Relaxed crystal structures

ZrTiAs2 (P63mc), relaxed in r2SCAN:
{"group": "P6_3mc", "cell": {"a": 3.742, "c": 12.451}, "sites": [["Zr", "2b", "1/3", "2/3", 0], ["Ti", "2b", "1/3", "2/3", 0.2659], ["As", "2a", 0, 0, 0.3729], ["As", "2b", "1/3", "2/3", 0.6393]]}

TiTcSn4 (I4/mcm), relaxed in r2SCAN:
{"group": "I4/mcm", "cell": {"a": 6.76, "c": 11.147}, "sites": [["Ti", "4c", 0, 0, 0], ["Tc", "4a", 0, 0, 0.25], ["Sn", "16l", 0.1544, 0.6544, 0.1363]]}

TiTcSn4 (I422), relaxed in r2SCAN:
{"group": "I422", "cell": {"a": 6.795, "c": 5.379}, "sites": [["Ti", "2a", 0, 0, 0], ["Tc", "2b", 0, 0, 0.5], ["Sn", "8j", 0.1585, 0.6585, 0.25]]}

TiNb4In (Cmmm), relaxed in r2SCAN:
{"group": "Cmmm", "cell": {"a": 4.612, "b": 13.853, "c": 3.426}, "sites": [["Ti", "2a", 0, 0, 0], ["Nb", "4i", 0, 0.3239, 0], ["Nb", "4j", 0, 0.162, 0.5], ["In", "2c", 0.5, 0, 0.5]]}

TiAs (Fm-3m), relaxed in r2SCAN:
{"group": "Fm-3m", "cell": {"a": 5.18}, "sites": [["Ti", "4a", 0, 0, 0], ["As", "4b", 0.5, 0.5, 0.5]]}
